Relaxed structures: Pd(001) on GeO2(110) (rutile structure)

The metal film is strained to fit the substrate, and the learned potential PET-MAD placed it. DFT then relaxed the substrate's upper half and the film's two nearest planes, with the rest of the film rigid.

The interface (24 Ge, 48 O and 36 Pd atoms), relaxed in r2SCAN+rVV10:
108
Lattice="-6.2192 5.7372 0 -6.2192 -5.7372 0 0 0 27.3449" pbc="T T F"
O -9.328 -0.001 5.5
O -3.109 -0.001 5.5
O -9.328 2.868 5.5
O -3.109 2.868 5.5
O -7.372 -4.303 6.583
O -5.066 -4.303 6.584
Ge -9.329 -1.435 6.576
O -7.372 -1.435 6.583
O -5.066 -1.435 6.584
Ge -3.109 -1.435 6.576
Ge -9.329 1.434 6.576
O -7.372 1.434 6.583
O -5.066 1.434 6.584
Ge -3.109 1.433 6.576
O -7.372 4.302 6.583
O -5.066 4.302 6.584
Ge -6.219 -2.869 6.833
Ge -6.219 0 6.833
Ge 0 -0.001 6.833
Ge -6.219 2.868 6.833
O -3.11 -2.869 7.942
O -9.329 0 7.942
O -3.11 0 7.942
O -3.11 2.868 7.942
O -6.219 -2.869 8.643
O -6.219 0 8.643
O 0 0 8.643
O -6.219 2.868 8.643
Ge -6.219 -4.303 9.844
Ge -3.11 -2.869 9.844
O -10.537 -1.434 9.844
O -8.12 -1.434 9.844
Ge -6.219 -1.434 9.844
O -4.318 -1.434 9.844
O -1.901 -1.434 9.844
Ge -9.329 0 9.844
Ge -3.11 0 9.844
O -10.537 1.434 9.844
O -8.121 1.434 9.844
Ge -6.219 1.434 9.844
O -4.318 1.434 9.844
O -1.901 1.434 9.844
Ge -3.11 2.869 9.844
Ge -6.219 4.303 9.844
O -6.219 2.868 11.009
O -6.219 -2.873 11.068
O -6.219 0.01 11.073
O -6.219 5.724 11.075
O -9.315 -2.874 11.722
O -3.123 -2.874 11.722
O -9.33 -0.003 11.73
O -3.109 -0.003 11.73
Ge -6.219 2.86 12.812
Ge -9.325 -1.444 12.947
Ge -3.114 -1.444 12.947
O -7.427 -4.328 12.998
O -5.011 -4.329 12.998
Ge -6.22 -2.877 13.027
O -7.428 -1.431 12.988
O -5.01 -1.431 12.988
Ge -9.331 1.433 12.952
Ge -3.108 1.433 12.952
O -7.422 1.477 12.966
O -5.017 1.477 12.966
O -7.422 4.25 12.955
O -5.017 4.25 12.955
Ge -6.219 5.714 13.033
Ge -6.219 0.004 13.085
O -9.305 -2.872 14.142
O -3.133 -2.872 14.142
O -9.321 -0.008 14.143
O -3.118 -0.008 14.143
Pd -6.219 4.904 15.508
Pd -6.219 -2.957 15.577
Pd -6.219 0.658 15.552
Pd -7.976 2.785 15.777
Pd -4.463 2.785 15.777
Pd -8.227 -1.094 15.858
Pd -4.211 -1.094 15.859
Pd -10.441 0.883 15.86
Pd -1.997 0.884 15.86
Pd -6.219 2.759 17.643
Pd -6.219 -4.858 17.674
Pd -8.296 -2.974 17.684
Pd -4.142 -2.974 17.684
Pd -10.393 -1.068 17.665
Pd -6.219 -1.092 17.684
Pd -2.044 -1.067 17.665
Pd -8.269 0.855 17.658
Pd -4.169 0.855 17.658
Pd -6.219 -2.977 19.527
Pd -8.292 -1.065 19.527
Pd -4.146 -1.065 19.527
Pd -10.365 0.848 19.527
Pd -6.219 0.847 19.527
Pd -2.073 0.847 19.527
Pd -8.292 2.76 19.527
Pd -4.146 2.76 19.527
Pd -6.219 4.672 19.527
Pd -6.219 -4.89 21.472
Pd -8.292 -2.977 21.472
Pd -4.146 -2.977 21.472
Pd -10.365 -1.065 21.472
Pd -6.219 -1.065 21.472
Pd -2.073 -1.065 21.472
Pd -8.292 0.847 21.472
Pd -4.146 0.847 21.472
Pd -6.219 2.76 21.472

The substrate's slab alone (24 Ge and 48 O atoms), relaxed in r2SCAN+rVV10:
72
Lattice="-6.2192 5.7372 0 -6.2192 -5.7372 0 0 0 27.3449" pbc="T T F"
O -9.328 -0.001 5.5
O -3.109 -0.001 5.5
O -9.328 2.868 5.5
O -3.109 2.868 5.5
O -7.372 -4.303 6.583
O -5.066 -4.303 6.584
Ge -9.329 -1.435 6.576
O -7.372 -1.435 6.583
O -5.066 -1.435 6.584
Ge -3.109 -1.435 6.576
Ge -9.329 1.434 6.576
O -7.372 1.434 6.583
O -5.066 1.434 6.584
Ge -3.109 1.433 6.576
O -7.372 4.302 6.583
O -5.066 4.302 6.584
Ge -6.219 -2.869 6.833
Ge -6.219 0 6.833
Ge 0 -0.001 6.833
Ge -6.219 2.868 6.833
O -3.11 -2.869 7.942
O -9.329 0 7.942
O -3.11 0 7.942
O -3.11 2.868 7.942
O -6.219 -2.869 8.643
O -6.219 0 8.643
O 0 0 8.643
O -6.219 2.868 8.643
Ge -6.219 -4.303 9.844
Ge -3.11 -2.869 9.844
O -10.537 -1.434 9.844
O -8.12 -1.434 9.844
Ge -6.219 -1.434 9.844
O -4.318 -1.434 9.844
O -1.901 -1.434 9.844
Ge -9.329 0 9.844
Ge -3.11 0 9.844
O -10.537 1.434 9.844
O -8.121 1.434 9.844
Ge -6.219 1.434 9.844
O -4.318 1.434 9.844
O -1.901 1.434 9.844
Ge -3.11 2.869 9.844
Ge -6.219 4.303 9.844
O -6.219 -2.869 11.044
O -6.219 0 11.044
O 0 0 11.044
O -6.219 2.868 11.044
O -3.11 -2.869 11.745
O -9.329 0 11.745
O -3.11 0 11.745
O -3.11 2.868 11.745
Ge -6.219 -2.869 12.852
Ge -6.219 0 12.852
Ge 0 0 12.852
Ge -6.219 2.868 12.852
O -7.372 -4.303 13.103
O -5.066 -4.303 13.103
Ge -9.329 -1.435 13.11
O -7.372 -1.435 13.103
O -5.066 -1.435 13.103
Ge -3.109 -1.435 13.11
Ge -9.329 1.434 13.11
O -7.372 1.434 13.103
O -5.066 1.434 13.103
Ge -3.109 1.433 13.11
O -7.372 4.303 13.103
O -5.066 4.302 13.103
O -3.11 -2.869 14.186
O -9.329 -0.001 14.186
O -3.11 -0.001 14.186
O -3.11 2.868 14.186

The strained film alone (36 Pd atoms), relaxed in r2SCAN+rVV10:
36
Lattice="-6.2192 5.7372 0 -6.2192 -5.7372 0 0 0 27.3449" pbc="T T F"
Pd -7.166 -2.987 16.669
Pd -9.24 -1.074 16.669
Pd -5.093 -1.074 16.669
Pd -11.313 0.838 16.669
Pd -7.166 0.838 16.669
Pd -3.02 0.838 16.669
Pd -9.24 2.751 16.669
Pd -5.093 2.751 16.669
Pd -7.167 4.663 16.669
Pd -5.093 -2.986 18.524
Pd -7.166 -1.074 18.524
Pd -3.019 -1.074 18.524
Pd -9.239 0.839 18.524
Pd -5.093 0.839 18.524
Pd -0.946 0.839 18.524
Pd -7.166 2.751 18.524
Pd -3.019 2.751 18.524
Pd -5.093 4.664 18.524
Pd -7.164 -2.985 20.373
Pd -9.237 -1.072 20.373
Pd -5.091 -1.072 20.373
Pd -11.31 0.84 20.373
Pd -7.164 0.84 20.373
Pd -3.018 0.84 20.373
Pd -9.237 2.753 20.373
Pd -5.091 2.753 20.373
Pd -7.164 4.665 20.373
Pd -5.091 -2.985 22.319
Pd -7.164 -1.072 22.319
Pd -3.018 -1.072 22.319
Pd -9.237 0.84 22.319
Pd -5.091 0.84 22.319
Pd -0.945 0.84 22.319
Pd -7.164 2.753 22.319
Pd -3.018 2.753 22.319
Pd -5.091 4.665 22.319
